Relaxed structures from a DFT study of the aqueous cleavage of the Si-O bond of Si(CH3)2(OH)-OSi(OH)3 (a cluster model of a low-k organosilicate) by H3PO4; 3 further explicit waters

They can include metastable forms and fragments. Learned potentials proposed many of the starting structures.

The reactants' complex (2 C, 19 H, 12 O, 1 P and 2 Si atoms, singlet), relaxed in B3LYP-D4 in a continuum of water:
36
pbc="F F F"
C -2.273 -0.466 2.457
Si -2.051 0.628 0.98
C -3.499 1.722 0.625
O -1.796 -0.27 -0.398
O -0.707 1.568 1.235
Si 0.65 2.209 0.621
O 1.172 3.46 1.535
O 1.847 1.086 0.66
O 0.453 2.742 -0.906
O 2.179 -2.677 -2.326
P 1.376 -1.448 -1.798
O 2.451 -0.356 -1.438
O 0.631 -0.995 -3.1
O 0.464 -1.734 -0.647
O 3.711 -3.819 -0.578
O -0.92 1.031 -2.577
O 1.517 -1.236 1.844
H -2.364 0.135 3.377
H -1.418 -1.151 2.577
H -3.186 -1.074 2.351
H -4.404 1.125 0.432
H -3.702 2.386 1.481
H -3.305 2.351 -0.259
H -1.003 -0.865 -0.435
H 0.623 4.256 1.597
H 1.733 0.291 1.263
H -0.02 2.176 -1.562
H 2.785 -3.126 -1.64
H 4.566 -3.363 -0.508
H 0.024 -0.191 -2.981
H 2.227 0.247 -0.661
H 3.317 -3.741 0.307
H -1.547 1.363 -3.238
H -1.454 0.597 -1.861
H 1.074 -1.556 1.023
H 0.851 -1.307 2.545

The products' complex (2 C, 19 H, 12 O, 1 P and 2 Si atoms, singlet), relaxed in B3LYP-D4 in a continuum of water:
36
pbc="F F F"
C -2.663 1.59 0.11
Si -2.143 0.025 -0.715
C -3.496 -0.992 -1.448
O -0.988 0.412 -1.834
O 1.32 1.402 -0.795
Si 2.568 0.348 -0.995
O 3.715 0.746 0.088
O 3.2 0.391 -2.501
O 2.036 -1.196 -0.855
O 0.831 -1.455 1.538
P -0.59 -1.055 1.743
O -0.789 0.29 2.495
O -1.302 -2.154 2.626
O -1.388 -0.994 0.407
O 2.776 0.231 2.579
O 0.833 2.106 1.845
O 0.17 -1.773 -2.846
H -1.793 2.156 0.474
H -3.326 1.381 0.964
H -3.212 2.22 -0.608
H -4.031 -0.417 -2.221
H -3.092 -1.906 -1.912
H -4.222 -1.289 -0.673
H -0.615 -0.354 -2.353
H 3.491 0.608 1.044
H 3.527 1.231 -2.855
H 1.567 -1.399 -0.003
H 0.455 1.14 -1.204
H -0.151 1.073 2.217
H -2.251 -2.017 2.796
H 3.329 -0.094 3.305
H 2.128 -0.482 2.377
H 1.632 1.714 2.259
H 0.979 1.968 0.878
H 0.585 -1.741 -3.721
H 0.913 -1.713 -2.203
